Relaxed surfaces of Ba3Nb5O15 (P4/mbm)

Miller indices refer to the conventional cell with roughly a = 12.8 Å, c = 4.0 Å. A slab's termination, or an adsorbate's site, needn't be the most stable one. Unless it was free, the lattice is the bulk crystal's, which may come from another functional.

A (111) slab (12 Ba, 20 Nb and 60 O atoms), relaxed in RPBE with the first 40 atoms held:
92
Lattice="13.4481 0 0 1.2104 13.3935 0 0 0 23.6893" pbc="T T F"
O 3.966 7.132 10.486
O 1.341 10.005 10.486
Ba 8.981 2.062 10.612
O 13.544 4.388 10.6
O 11.708 6.398 10.6
O 7.426 10.933 10.555
O 5.439 13.108 10.555
Nb 1.7 3.215 10.775
Nb 10.684 8.1 10.775
O 11.97 0.265 11.054
O 3.45 2.292 11.072
O 7.46 5.2 11.054
O 9.922 9.927 11.072
Nb 5.252 1.232 11.346
Nb 9.029 11.816 11.346
O 6.974 0.228 11.61
O 2.593 4.943 11.586
O 12.485 8.834 11.586
O 11.027 3.932 11.845
Ba 6.955 8.389 11.845
O 4.908 10.629 11.845
Ba 2.862 12.868 11.845
O 6.014 2.921 12.103
O 1.633 7.636 12.079
O 10.78 12.423 12.103
Nb 3.355 6.632 12.343
Nb 14.236 9.441 12.343
O 1.146 2.663 12.635
O 5.156 5.572 12.617
O 10.085 7.599 12.635
O 13.343 11.331 12.617
Nb 6.907 4.649 12.915
Nb 12.581 13.157 12.915
O 10.347 1.466 13.089
O 8.51 3.476 13.089
Ba 13.074 5.802 13.077
O 4.378 8.149 13.135
O 2.391 10.324 13.135
O 4.64 0.732 13.203
O 8.476 11.252 13.203
O 4.641 6.7 7.743
O 13.885 10.079 7.734
O 6.416 11.892 8.08
O 7.236 5.472 8.183
O 2.707 8.848 8.324
Ba 3.471 1.166 8.446
Ba 8.685 10.055 8.45
Nb 1.811 10.71 8.724
Nb 4.315 8.037 8.847
O 14.38 12.59 8.764
O 2.342 3.503 9.021
O 3.718 11.479 9.029
O 11.234 8.665 9.051
O 11.74 2.572 9.24
O 9.867 4.545 9.197
Ba 13.811 7.668 9.249
O 5.791 9.261 9.188
Nb 12.773 0.945 9.483
Nb 8.393 5.718 9.482
O 5.66 1.852 9.567
Nb 5.629 11.341 9.582
O 9.698 12.173 9.565
Ba 4.837 4.504 9.858
O 8.796 7.565 9.874
O 1.094 1.323 10.015
Ba 12.129 11.172 10.011
Nb 11.636 4.38 10.23
Nb 4.278 10.049 13.436
O 7.665 6.476 13.65
O 13.17 0.374 13.722
Nb 10.219 3.25 14.021
O 2.689 6.019 13.972
O 13.56 8.806 13.974
Nb 0.227 2.159 14.204
Nb 9.452 6.764 14.206
O 12.251 3.37 14.35
O 10.504 5.23 14.436
Ba 3.821 3.773 14.464
O 6.145 9.767 14.451
O 4.224 11.904 14.452
O 6.371 4.152 14.581
Ba 11.482 10.064 14.551
O 11.842 12.639 14.607
Ba 8.444 0.462 14.796
Nb 5.442 13.336 14.848
Nb 7.663 10.867 14.858
O 1.381 2.472 15.501
O 9.806 7.937 15.483
O 7.139 12.628 15.485
O 9.636 2.597 15.568
O 3.802 1.246 15.942
O 9.015 10.522 15.949

A (111) slab (12 Ba, 20 Nb and 60 O atoms), relaxed in RPBE with the first 54 atoms held:
92
Lattice="13.4481 0 0 1.2104 13.3935 0 0 0 23.6893" pbc="T T F"
O 4.641 6.7 6.493
O 13.885 10.079 6.484
O 6.416 11.892 6.83
O 7.236 5.472 6.933
O 2.707 8.848 7.074
Ba 3.471 1.166 7.196
Ba 8.685 10.055 7.2
Nb 1.811 10.71 7.474
O 14.38 12.59 7.514
Nb 4.315 8.037 7.597
O 2.342 3.503 7.771
O 11.234 8.665 7.801
O 3.718 11.479 7.779
O 9.867 4.545 7.947
O 5.791 9.261 7.938
O 11.74 2.572 7.99
Ba 13.811 7.668 7.999
Nb 12.773 0.945 8.233
Nb 8.393 5.718 8.232
O 5.66 1.852 8.317
Nb 5.629 11.341 8.332
O 9.698 12.173 8.315
Ba 4.837 4.504 8.608
O 8.796 7.565 8.624
O 1.094 1.323 8.765
Ba 12.129 11.172 8.761
Nb 11.636 4.38 8.98
O 3.966 7.132 9.236
O 1.341 10.005 9.236
O 7.426 10.933 9.305
O 5.439 13.108 9.305
Ba 8.981 2.062 9.362
O 13.544 4.388 9.35
O 11.708 6.398 9.35
Nb 1.7 3.215 9.525
Nb 10.684 8.1 9.525
O 11.97 0.265 9.804
O 3.45 2.292 9.822
O 7.46 5.2 9.804
O 9.922 9.927 9.822
Nb 5.252 1.232 10.096
Nb 9.029 11.816 10.096
O 2.593 4.943 10.336
O 12.485 8.834 10.336
O 6.974 0.228 10.36
O 11.027 3.932 10.595
Ba 6.955 8.389 10.595
O 4.908 10.629 10.595
Ba 2.862 12.868 10.595
O 1.633 7.636 10.829
O 6.014 2.921 10.853
O 10.78 12.423 10.853
Nb 3.355 6.632 11.093
Nb 14.236 9.441 11.093
O 5.12 5.575 11.278
O 1.183 2.443 11.417
O 9.864 7.627 11.386
O 13.33 11.302 11.351
O 8.556 3.677 11.932
Nb 6.646 4.502 11.898
O 4.399 8.231 11.898
O 2.482 10.284 11.908
Nb 12.44 12.945 11.869
O 4.318 0.882 12.014
O 8.597 10.945 12.041
O 10.345 1.469 12.069
Nb 4.328 10.089 12.224
Ba 13.511 6.178 12.338
O 13.012 0.282 12.617
O 7.507 6.312 12.586
O 2.649 6.026 12.748
O 13.534 8.774 12.744
Nb 10.218 3.296 12.823
Nb 13.57 2.08 12.935
Nb 9.328 6.67 12.933
O 12.271 3.404 13.076
Ba 11.196 9.814 13.125
Ba 3.472 3.552 13.188
O 10.57 5.298 13.205
O 6.145 9.837 13.349
O 4.23 11.929 13.281
O 6.033 3.922 13.472
O 11.714 12.392 13.49
Nb 5.427 13.363 13.625
Nb 7.696 10.892 13.662
O 7.248 12.748 14.045
Ba 8.64 0.522 14.23
O 9.633 7.893 14.194
O 1.258 2.395 14.267
O 9.646 2.768 14.449
O 3.773 1.171 14.829
O 8.966 10.598 14.872

A (111) slab (12 Ba, 20 Nb and 60 O atoms), relaxed in RPBE with the first 52 atoms held:
92
Lattice="13.4481 0 0 1.2104 13.3935 0 0 0 23.6893" pbc="T T F"
O 3.802 1.246 6.497
O 9.015 10.522 6.49
O 1.381 2.472 6.938
O 9.636 2.597 6.871
O 9.806 7.937 6.956
O 7.139 12.628 6.955
Ba 8.444 0.462 7.643
Nb 7.663 10.867 7.582
Nb 5.442 13.336 7.591
O 11.842 12.639 7.832
O 6.371 4.152 7.858
Ba 11.482 10.064 7.888
Ba 3.821 3.773 7.975
O 10.504 5.23 8.004
O 6.145 9.767 7.988
O 4.224 11.904 7.987
O 12.251 3.37 8.089
Nb 0.227 2.159 8.235
Nb 9.452 6.764 8.234
Nb 10.219 3.25 8.418
O 2.689 6.019 8.468
O 13.56 8.806 8.465
O 13.17 0.374 8.718
O 7.665 6.476 8.789
Nb 4.278 10.049 9.003
O 4.64 0.732 9.236
O 8.476 11.252 9.236
O 4.378 8.149 9.305
O 2.391 10.324 9.305
O 10.347 1.466 9.35
O 8.51 3.476 9.35
Ba 13.074 5.802 9.362
Nb 6.907 4.649 9.525
Nb 12.581 13.157 9.525
O 1.146 2.663 9.804
O 5.156 5.572 9.822
O 10.085 7.599 9.804
O 13.343 11.331 9.822
Nb 3.355 6.632 10.096
Nb 14.236 9.441 10.096
O 6.014 2.921 10.336
O 10.78 12.423 10.336
O 1.633 7.636 10.36
O 11.027 3.932 10.595
Ba 6.955 8.389 10.595
O 4.908 10.629 10.595
Ba 2.862 12.868 10.595
O 6.974 0.228 10.829
O 2.593 4.943 10.853
O 12.485 8.834 10.853
Nb 5.252 1.232 11.093
Nb 9.029 11.816 11.093
O 3.44 2.173 11.201
O 9.832 9.912 11.324
O 12.056 0.327 11.436
Ba 8.697 2.067 11.618
O 7.566 5.101 11.601
Nb 1.982 3.359 11.736
Nb 10.794 8.255 11.72
O 7.324 10.931 11.892
O 5.374 13.044 11.922
O 4.249 7.149 12.029
O 13.576 4.203 12.079
O 11.65 6.301 12.08
O 1.178 10.191 12.129
Nb 11.649 4.336 12.244
O 1.171 1.393 12.545
Ba 12.149 11.346 12.474
O 8.88 7.603 12.645
O 5.642 1.858 12.869
Ba 5.129 4.629 12.892
Nb 5.638 11.358 12.911
O 9.654 12.139 12.876
Nb 12.851 1.014 12.99
Nb 8.555 5.754 13.064
O 11.742 2.486 13.383
O 2.718 3.569 13.43
O 9.949 4.491 13.366
Ba 13.797 7.767 13.379
O 11.326 8.847 13.422
O 5.824 9.308 13.444
O 3.706 11.514 13.526
Nb 4.36 8.065 13.674
Nb 1.809 10.802 13.853
O 14.29 12.718 13.872
O 2.701 8.864 14.038
Ba 8.624 10.034 14.01
Ba 3.529 1.066 14.066
O 7.382 5.586 14.381
O 6.425 11.993 14.389
O 4.625 6.717 14.802
O 14.04 10.141 14.999

A (111) slab with H added as an adsorbate (12 Ba, 1 H, 20 Nb and 60 O atoms), relaxed in RPBE with the first 52 atoms held:
93
Lattice="13.4481 0 0 1.2104 13.3935 0 0 0 23.6893" pbc="T T F"
O 3.802 1.246 6.497
O 9.015 10.522 6.49
O 1.381 2.472 6.938
O 9.636 2.597 6.871
O 9.806 7.937 6.956
O 7.139 12.628 6.955
Ba 8.444 0.462 7.643
Nb 7.663 10.867 7.582
Nb 5.442 13.336 7.591
O 11.842 12.639 7.832
O 6.371 4.152 7.858
Ba 11.482 10.064 7.888
Ba 3.821 3.773 7.975
O 10.504 5.23 8.004
O 6.145 9.767 7.988
O 4.224 11.904 7.987
O 12.251 3.37 8.089
Nb 0.227 2.159 8.235
Nb 9.452 6.764 8.234
Nb 10.219 3.25 8.418
O 2.689 6.019 8.468
O 13.56 8.806 8.465
O 13.17 0.374 8.718
O 7.665 6.476 8.789
Nb 4.278 10.049 9.003
O 4.64 0.732 9.236
O 8.476 11.252 9.236
O 4.378 8.149 9.305
O 2.391 10.324 9.305
O 10.347 1.466 9.35
O 8.51 3.476 9.35
Ba 13.074 5.802 9.362
Nb 6.907 4.649 9.525
Nb 12.581 13.157 9.525
O 1.146 2.663 9.804
O 5.156 5.572 9.822
O 10.085 7.599 9.804
O 13.343 11.331 9.822
Nb 3.355 6.632 10.096
Nb 14.236 9.441 10.096
O 6.014 2.921 10.336
O 10.78 12.423 10.336
O 1.633 7.636 10.36
O 11.027 3.932 10.595
Ba 6.955 8.389 10.595
O 4.908 10.629 10.595
Ba 2.862 12.868 10.595
O 6.974 0.228 10.829
O 2.593 4.943 10.853
O 12.485 8.834 10.853
Nb 5.252 1.232 11.093
Nb 9.029 11.816 11.093
O 3.415 2.143 11.247
O 9.786 9.908 11.236
O 12.064 0.257 11.472
Ba 8.756 2.004 11.599
O 7.58 5.132 11.583
Nb 10.825 8.344 11.736
Nb 1.963 3.324 11.77
O 7.32 10.955 11.882
O 5.436 13.009 11.884
O 11.693 6.405 11.997
O 13.542 4.295 12.15
Nb 11.589 4.445 12.224
O 4.004 7.027 12.197
O 1.243 10.062 12.171
O 1.083 1.457 12.705
O 8.828 7.672 12.661
Ba 5.161 4.547 12.828
Ba 0.829 6.857 12.801
Nb 5.598 11.259 12.771
Ba 12.303 11.388 12.806
O 5.615 1.841 12.874
O 9.669 12.092 12.876
Nb 12.654 1.206 12.996
Nb 8.504 5.834 13.07
O 5.766 9.177 13.093
O 3.529 11.626 13.084
O 11.467 2.656 13.202
O 2.7 3.65 13.434
O 10.009 4.755 13.438
O 11.198 9.003 13.427
Nb 4.323 8.036 13.799
Nb 2.26 10.291 13.785
Ba 3.444 0.973 14.029
Ba 8.617 10.021 14.023
O 2.36 8.316 14.115
O 12.265 0.06 14.287
O 7.314 5.576 14.357
O 6.205 11.827 14.361
H 4 9.818 14.623
O 4.858 6.878 14.994
O 1.144 10.933 14.969

A (111) slab with H added as an adsorbate (12 Ba, 1 H, 20 Nb and 60 O atoms), relaxed in RPBE with the first 52 atoms held:
93
Lattice="13.4481 0 0 1.2104 13.3935 0 0 0 23.6893" pbc="T T F"
O 3.802 1.246 6.497
O 9.015 10.522 6.49
O 1.381 2.472 6.938
O 9.636 2.597 6.871
O 9.806 7.937 6.956
O 7.139 12.628 6.955
Ba 8.444 0.462 7.643
Nb 7.663 10.867 7.582
Nb 5.442 13.336 7.591
O 11.842 12.639 7.832
O 6.371 4.152 7.858
Ba 11.482 10.064 7.888
Ba 3.821 3.773 7.975
O 10.504 5.23 8.004
O 6.145 9.767 7.988
O 4.224 11.904 7.987
O 12.251 3.37 8.089
Nb 0.227 2.159 8.235
Nb 9.452 6.764 8.234
Nb 10.219 3.25 8.418
O 2.689 6.019 8.468
O 13.56 8.806 8.465
O 13.17 0.374 8.718
O 7.665 6.476 8.789
Nb 4.278 10.049 9.003
O 4.64 0.732 9.236
O 8.476 11.252 9.236
O 4.378 8.149 9.305
O 2.391 10.324 9.305
O 10.347 1.466 9.35
O 8.51 3.476 9.35
Ba 13.074 5.802 9.362
Nb 6.907 4.649 9.525
Nb 12.581 13.157 9.525
O 1.146 2.663 9.804
O 5.156 5.572 9.822
O 10.085 7.599 9.804
O 13.343 11.331 9.822
Nb 3.355 6.632 10.096
Nb 14.236 9.441 10.096
O 6.014 2.921 10.336
O 10.78 12.423 10.336
O 1.633 7.636 10.36
O 11.027 3.932 10.595
Ba 6.955 8.389 10.595
O 4.908 10.629 10.595
Ba 2.862 12.868 10.595
O 6.974 0.228 10.829
O 2.593 4.943 10.853
O 12.485 8.834 10.853
Nb 5.252 1.232 11.093
Nb 9.029 11.816 11.093
O 3.392 2.152 11.224
O 9.845 9.922 11.313
O 11.666 0.42 11.538
Ba 8.966 1.858 11.625
O 7.524 5.246 11.567
Nb 10.817 8.289 11.749
Nb 1.979 3.371 11.754
O 7.348 10.883 11.862
O 5.355 13.028 11.949
O 13.61 4.496 12.01
O 11.614 6.353 12.088
O 4.131 7.132 12.084
Nb 11.669 4.381 12.222
O 1.13 9.881 12.173
Ba 12.199 11.302 12.54
O 1.057 1.609 12.607
O 8.91 7.629 12.692
O 5.567 1.853 12.874
Ba 5.179 4.604 12.897
Nb 5.719 11.339 12.91
O 9.659 12.153 12.865
Nb 12.774 0.972 12.973
Nb 8.56 5.77 13.04
Ba 14.07 7.348 12.96
O 1.337 12.516 13.006
O 11.881 2.657 13.215
O 9.93 4.472 13.29
O 2.734 3.644 13.426
O 11.335 8.895 13.428
O 5.848 9.261 13.413
O 3.845 11.363 13.603
Nb 4.376 8.043 13.719
Nb 1.962 10.714 13.727
Ba 3.446 1.081 14.048
Ba 8.675 10.026 14.043
O 2.676 8.76 14.153
O 7.405 5.549 14.363
O 6.545 11.957 14.369
H 12.192 0.5 14.626
O 4.724 6.698 14.815
O 14.321 10.74 15.107

A (111) slab (12 Ba, 20 Nb and 60 O atoms), relaxed in RPBE with the first 52 atoms held:
92
Lattice="13.4481 0 0 1.2104 13.3935 0 0 0 23.6893" pbc="T T F"
O 3.802 1.246 6.497
O 9.015 10.522 6.49
O 1.381 2.472 6.938
O 9.636 2.597 6.871
O 9.806 7.937 6.956
O 7.139 12.628 6.955
Ba 8.444 0.462 7.643
Nb 7.663 10.867 7.582
Nb 5.442 13.336 7.591
O 11.842 12.639 7.832
O 6.371 4.152 7.858
Ba 11.482 10.064 7.888
Ba 3.821 3.773 7.975
O 10.504 5.23 8.004
O 6.145 9.767 7.988
O 4.224 11.904 7.987
O 12.251 3.37 8.089
Nb 0.227 2.159 8.235
Nb 9.452 6.764 8.234
Nb 10.219 3.25 8.418
O 2.689 6.019 8.468
O 13.56 8.806 8.465
O 13.17 0.374 8.718
O 7.665 6.476 8.789
Nb 4.278 10.049 9.003
O 4.64 0.732 9.236
O 8.476 11.252 9.236
O 4.378 8.149 9.305
O 2.391 10.324 9.305
O 10.347 1.466 9.35
O 8.51 3.476 9.35
Ba 13.074 5.802 9.362
Nb 6.907 4.649 9.525
Nb 12.581 13.157 9.525
O 1.146 2.663 9.804
O 5.156 5.572 9.822
O 10.085 7.599 9.804
O 13.343 11.331 9.822
Nb 3.355 6.632 10.096
Nb 14.236 9.441 10.096
O 6.014 2.921 10.336
O 10.78 12.423 10.336
O 1.633 7.636 10.36
O 11.027 3.932 10.595
Ba 6.955 8.389 10.595
O 4.908 10.629 10.595
Ba 2.862 12.868 10.595
O 6.974 0.228 10.829
O 2.593 4.943 10.853
O 12.485 8.834 10.853
Nb 5.252 1.232 11.093
Nb 9.029 11.816 11.093
O 3.376 2.153 11.25
O 9.859 9.915 11.32
O 12.106 0.251 11.445
Ba 8.711 2.025 11.625
O 7.628 5.109 11.6
Nb 1.986 3.359 11.793
Nb 10.829 8.317 11.752
O 7.362 10.976 11.833
O 5.513 13.045 11.847
O 11.672 6.369 11.936
O 4.229 7.049 12.069
O 13.556 4.341 12.164
Nb 11.622 4.426 12.22
O 1.185 10.095 12.198
O 1.053 1.523 12.741
O 8.919 7.652 12.693
Ba 12.234 11.388 12.696
Nb 5.493 11.17 12.781
O 5.63 1.888 12.856
Ba 5.198 4.581 12.923
O 9.667 12.135 12.867
Nb 12.65 1.166 13.002
Ba 14.006 7.315 12.978
O 3.542 11.901 12.993
Nb 8.556 5.815 13.085
O 6.063 9.164 13.069
O 11.452 2.611 13.167
O 2.741 3.666 13.437
O 11.451 8.844 13.418
O 10.065 4.749 13.47
Nb 4.477 8.131 13.627
Nb 2.445 10.424 13.683
Ba 3.451 0.891 14.014
O 2.567 8.458 14.036
Ba 8.462 10.078 14.021
O 13.474 13.339 14.236
O 7.369 5.556 14.375
O 6.127 11.756 14.358
O 4.968 7.117 14.979
O 1.795 10.992 15.201

A (111) slab with OH added as an adsorbate (12 Ba, 1 H, 20 Nb and 61 O atoms), relaxed in RPBE with the first 52 atoms held:
94
Lattice="13.4481 0 0 1.2104 13.3935 0 0 0 23.6893" pbc="T T F"
O 3.802 1.246 6.497
O 9.015 10.522 6.49
O 1.381 2.472 6.938
O 9.636 2.597 6.871
O 9.806 7.937 6.956
O 7.139 12.628 6.955
Ba 8.444 0.462 7.643
Nb 7.663 10.867 7.582
Nb 5.442 13.336 7.591
O 11.842 12.639 7.832
O 6.371 4.152 7.858
Ba 11.482 10.064 7.888
Ba 3.821 3.773 7.975
O 10.504 5.23 8.004
O 6.145 9.767 7.988
O 4.224 11.904 7.987
O 12.251 3.37 8.089
Nb 0.227 2.159 8.235
Nb 9.452 6.764 8.234
Nb 10.219 3.25 8.418
O 2.689 6.019 8.468
O 13.56 8.806 8.465
O 13.17 0.374 8.718
O 7.665 6.476 8.789
Nb 4.278 10.049 9.003
O 4.64 0.732 9.236
O 8.476 11.252 9.236
O 4.378 8.149 9.305
O 2.391 10.324 9.305
O 10.347 1.466 9.35
O 8.51 3.476 9.35
Ba 13.074 5.802 9.362
Nb 6.907 4.649 9.525
Nb 12.581 13.157 9.525
O 1.146 2.663 9.804
O 5.156 5.572 9.822
O 10.085 7.599 9.804
O 13.343 11.331 9.822
Nb 3.355 6.632 10.096
Nb 14.236 9.441 10.096
O 6.014 2.921 10.336
O 10.78 12.423 10.336
O 1.633 7.636 10.36
O 11.027 3.932 10.595
Ba 6.955 8.389 10.595
O 4.908 10.629 10.595
Ba 2.862 12.868 10.595
O 6.974 0.228 10.829
O 2.593 4.943 10.853
O 12.485 8.834 10.853
Nb 5.252 1.232 11.093
Nb 9.029 11.816 11.093
O 3.373 2.127 11.244
O 9.855 9.923 11.31
O 11.71 0.413 11.532
Ba 8.967 1.862 11.631
O 7.515 5.258 11.564
Nb 1.964 3.369 11.754
Nb 10.824 8.288 11.754
O 7.363 10.845 11.86
O 13.608 4.492 12.008
O 5.401 13.012 11.957
O 11.613 6.353 12.099
O 4.055 7.137 12.113
Nb 11.661 4.378 12.224
O 1.124 9.844 12.195
Ba 12.195 11.308 12.514
O 1.02 1.616 12.632
O 8.918 7.624 12.698
O 1.464 12.478 12.83
O 5.565 1.866 12.871
Ba 5.17 4.614 12.895
Ba 0.667 7.314 12.936
Nb 5.749 11.324 12.908
O 9.655 12.154 12.861
Nb 12.748 0.938 13.038
Nb 8.555 5.768 13.04
O 11.873 2.638 13.205
O 9.916 4.456 13.28
O 2.725 3.649 13.422
O 11.329 8.91 13.432
O 5.835 9.238 13.391
O 3.875 11.342 13.607
Nb 4.344 8.058 13.737
Nb 1.997 10.755 13.685
Ba 3.435 1.096 14.022
Ba 8.702 10.015 14.051
O 2.654 8.801 14.208
O 7.394 5.55 14.36
O 6.584 11.913 14.374
O 12.101 0.198 14.72
O 4.706 6.717 14.831
O 14.363 11.017 15.079
H 13.705 12.741 15.051

A (111) slab with OH added as an adsorbate (12 Ba, 1 H, 20 Nb and 61 O atoms), relaxed in RPBE with the first 52 atoms held:
94
Lattice="13.4481 0 0 1.2104 13.3935 0 0 0 23.6893" pbc="T T F"
O 3.802 1.246 6.497
O 9.015 10.522 6.49
O 1.381 2.472 6.938
O 9.636 2.597 6.871
O 9.806 7.937 6.956
O 7.139 12.628 6.955
Ba 8.444 0.462 7.643
Nb 7.663 10.867 7.582
Nb 5.442 13.336 7.591
O 11.842 12.639 7.832
O 6.371 4.152 7.858
Ba 11.482 10.064 7.888
Ba 3.821 3.773 7.975
O 10.504 5.23 8.004
O 6.145 9.767 7.988
O 4.224 11.904 7.987
O 12.251 3.37 8.089
Nb 0.227 2.159 8.235
Nb 9.452 6.764 8.234
Nb 10.219 3.25 8.418
O 2.689 6.019 8.468
O 13.56 8.806 8.465
O 13.17 0.374 8.718
O 7.665 6.476 8.789
Nb 4.278 10.049 9.003
O 4.64 0.732 9.236
O 8.476 11.252 9.236
O 4.378 8.149 9.305
O 2.391 10.324 9.305
O 10.347 1.466 9.35
O 8.51 3.476 9.35
Ba 13.074 5.802 9.362
Nb 6.907 4.649 9.525
Nb 12.581 13.157 9.525
O 1.146 2.663 9.804
O 5.156 5.572 9.822
O 10.085 7.599 9.804
O 13.343 11.331 9.822
Nb 3.355 6.632 10.096
Nb 14.236 9.441 10.096
O 6.014 2.921 10.336
O 10.78 12.423 10.336
O 1.633 7.636 10.36
O 11.027 3.932 10.595
Ba 6.955 8.389 10.595
O 4.908 10.629 10.595
Ba 2.862 12.868 10.595
O 6.974 0.228 10.829
O 2.593 4.943 10.853
O 12.485 8.834 10.853
Nb 5.252 1.232 11.093
Nb 9.029 11.816 11.093
O 3.404 2.171 11.255
O 9.798 9.926 11.255
O 12.044 0.24 11.463
Ba 8.734 2.041 11.595
O 7.636 5.033 11.622
Nb 10.796 8.33 11.719
Nb 1.941 3.345 11.774
O 5.396 13.04 11.795
O 11.656 6.395 11.949
O 4.488 7.131 12.102
O 7.215 10.706 12.056
Nb 11.607 4.448 12.221
O 13.543 4.367 12.16
O 1.234 10.006 12.221
O 8.835 7.645 12.623
O 1 1.526 12.698
Ba 12.259 11.366 12.704
Ba 5.14 4.445 12.786
Nb 5.559 11.391 12.79
O 5.615 1.798 12.871
O 9.594 12.077 12.879
Nb 12.604 1.17 13.005
Ba 14.001 7.269 12.97
O 3.392 11.997 13.04
Nb 8.535 5.816 13.083
O 11.423 2.629 13.169
O 2.666 3.6 13.436
O 11.283 8.916 13.426
O 10.064 4.795 13.491
O 4.562 9.818 13.458
Nb 2.516 10.352 13.632
Nb 4.435 7.699 13.891
Ba 3.332 0.998 14.054
O 2.603 8.331 14.148
Ba 8.59 9.966 14.126
O 13.436 13.359 14.259
O 7.378 5.627 14.425
O 6.16 12.045 14.351
O 6.303 8.204 14.583
O 4.352 6.136 14.74
H 6.685 7.339 14.86
O 1.652 10.857 15.062

A (111) slab (12 Ba, 20 Nb and 60 O atoms), relaxed in RPBE with the first 52 atoms held:
92
Lattice="13.4481 0 0 1.2104 13.3935 0 0 0 23.6893" pbc="T T F"
O 3.802 1.246 6.497
O 9.015 10.522 6.49
O 1.381 2.472 6.938
O 9.636 2.597 6.871
O 9.806 7.937 6.956
O 7.139 12.628 6.955
Ba 8.444 0.462 7.643
Nb 7.663 10.867 7.582
Nb 5.442 13.336 7.591
O 11.842 12.639 7.832
O 6.371 4.152 7.858
Ba 11.482 10.064 7.888
Ba 3.821 3.773 7.975
O 10.504 5.23 8.004
O 6.145 9.767 7.988
O 4.224 11.904 7.987
O 12.251 3.37 8.089
Nb 0.227 2.159 8.235
Nb 9.452 6.764 8.234
Nb 10.219 3.25 8.418
O 2.689 6.019 8.468
O 13.56 8.806 8.465
O 13.17 0.374 8.718
O 7.665 6.476 8.789
Nb 4.278 10.049 9.003
O 4.64 0.732 9.236
O 8.476 11.252 9.236
O 4.378 8.149 9.305
O 2.391 10.324 9.305
O 10.347 1.466 9.35
O 8.51 3.476 9.35
Ba 13.074 5.802 9.362
Nb 6.907 4.649 9.525
Nb 12.581 13.157 9.525
O 1.146 2.663 9.804
O 5.156 5.572 9.822
O 10.085 7.599 9.804
O 13.343 11.331 9.822
Nb 3.355 6.632 10.096
Nb 14.236 9.441 10.096
O 6.014 2.921 10.336
O 10.78 12.423 10.336
O 1.633 7.636 10.36
O 11.027 3.932 10.595
Ba 6.955 8.389 10.595
O 4.908 10.629 10.595
Ba 2.862 12.868 10.595
O 6.974 0.228 10.829
O 2.593 4.943 10.853
O 12.485 8.834 10.853
Nb 5.252 1.232 11.093
Nb 9.029 11.816 11.093
O 3.394 2.163 11.206
O 9.842 9.908 11.318
O 11.385 0.321 11.608
O 7.555 5.244 11.556
Ba 9.084 1.751 11.697
Nb 10.834 8.269 11.746
Nb 1.988 3.351 11.777
O 7.344 10.877 11.853
O 5.37 13.032 11.945
O 13.633 4.564 12.045
O 11.647 6.372 12.026
O 4.095 7.139 12.096
Nb 11.696 4.336 12.222
O 1.141 9.856 12.176
Ba 12.186 11.282 12.575
Nb 12.828 0.927 12.728
O 8.908 7.625 12.683
O 1.161 1.673 12.762
O 5.551 1.854 12.866
Ba 5.212 4.597 12.881
Ba 14.099 7.265 12.936
Nb 5.717 11.348 12.893
O 9.634 12.145 12.869
O 1.292 12.506 12.92
Nb 8.587 5.767 13.033
O 11.863 2.609 13.085
O 10.008 4.537 13.334
O 2.798 3.7 13.407
O 11.315 8.867 13.435
O 5.836 9.261 13.391
O 3.825 11.378 13.573
Nb 4.369 8.051 13.723
Nb 1.967 10.696 13.717
Ba 8.669 10.005 14.034
Ba 3.41 1.106 14.075
O 2.673 8.781 14.193
O 7.425 5.536 14.349
O 6.536 11.935 14.366
O 4.748 6.721 14.823
O 14.302 10.812 15.075

A (111) slab with OH added as an adsorbate (12 Ba, 1 H, 20 Nb and 61 O atoms), relaxed in RPBE with the first 54 atoms held:
94
Lattice="13.4481 0 0 1.2104 13.3935 0 0 0 23.6893" pbc="T T F"
O 4.641 6.7 6.493
O 13.885 10.079 6.484
O 6.416 11.892 6.83
O 7.236 5.472 6.933
O 2.707 8.848 7.074
Ba 3.471 1.166 7.196
Ba 8.685 10.055 7.2
Nb 1.811 10.71 7.474
O 14.38 12.59 7.514
Nb 4.315 8.037 7.597
O 2.342 3.503 7.771
O 11.234 8.665 7.801
O 3.718 11.479 7.779
O 9.867 4.545 7.947
O 5.791 9.261 7.938
O 11.74 2.572 7.99
Ba 13.811 7.668 7.999
Nb 12.773 0.945 8.233
Nb 8.393 5.718 8.232
O 5.66 1.852 8.317
Nb 5.629 11.341 8.332
O 9.698 12.173 8.315
Ba 4.837 4.504 8.608
O 8.796 7.565 8.624
O 1.094 1.323 8.765
Ba 12.129 11.172 8.761
Nb 11.636 4.38 8.98
O 3.966 7.132 9.236
O 1.341 10.005 9.236
O 7.426 10.933 9.305
O 5.439 13.108 9.305
Ba 8.981 2.062 9.362
O 13.544 4.388 9.35
O 11.708 6.398 9.35
Nb 1.7 3.215 9.525
Nb 10.684 8.1 9.525
O 11.97 0.265 9.804
O 3.45 2.292 9.822
O 7.46 5.2 9.804
O 9.922 9.927 9.822
Nb 5.252 1.232 10.096
Nb 9.029 11.816 10.096
O 2.593 4.943 10.336
O 12.485 8.834 10.336
O 6.974 0.228 10.36
O 11.027 3.932 10.595
Ba 6.955 8.389 10.595
O 4.908 10.629 10.595
Ba 2.862 12.868 10.595
O 1.633 7.636 10.829
O 6.014 2.921 10.853
O 10.78 12.423 10.853
Nb 3.355 6.632 11.093
Nb 14.236 9.441 11.093
O 1.111 2.321 11.322
O 5.162 5.579 11.32
O 9.871 7.645 11.416
O 13.344 11.345 11.363
O 10.311 1.45 11.847
O 8.532 3.525 11.914
Nb 6.664 4.501 11.874
O 4.321 8.179 11.879
O 4.459 0.767 12.008
O 2.509 10.339 11.971
O 8.495 11.137 12.037
Nb 12.384 12.94 12.012
Nb 4.379 10.045 12.225
Ba 13.525 6.143 12.347
O 7.597 6.17 12.656
O 13.514 8.792 12.709
O 12.792 0.369 12.847
Nb 10.321 3.175 12.751
O 2.664 6.041 12.779
Nb 9.426 6.595 12.937
O 6.346 9.436 12.886
Nb 0.352 2.03 13.005
O 12.341 3.197 13.011
O 10.663 5.205 13.071
Ba 10.955 9.872 13.219
O 1.949 0.172 13.282
O 6.14 3.788 13.481
Nb 7.366 10.923 13.539
O 11.597 12.358 13.511
Ba 7.535 1.425 13.554
O 4.892 11.439 13.585
Nb 4.035 0.096 13.672
H 2.608 12.854 13.651
O 7.072 12.818 14.09
Ba 3.619 4.052 14.169
O 9.674 2.657 14.333
O 1.38 2.842 14.27
O 9.826 7.701 14.274
O 8.508 10.34 14.742
O 4.111 1.457 14.834
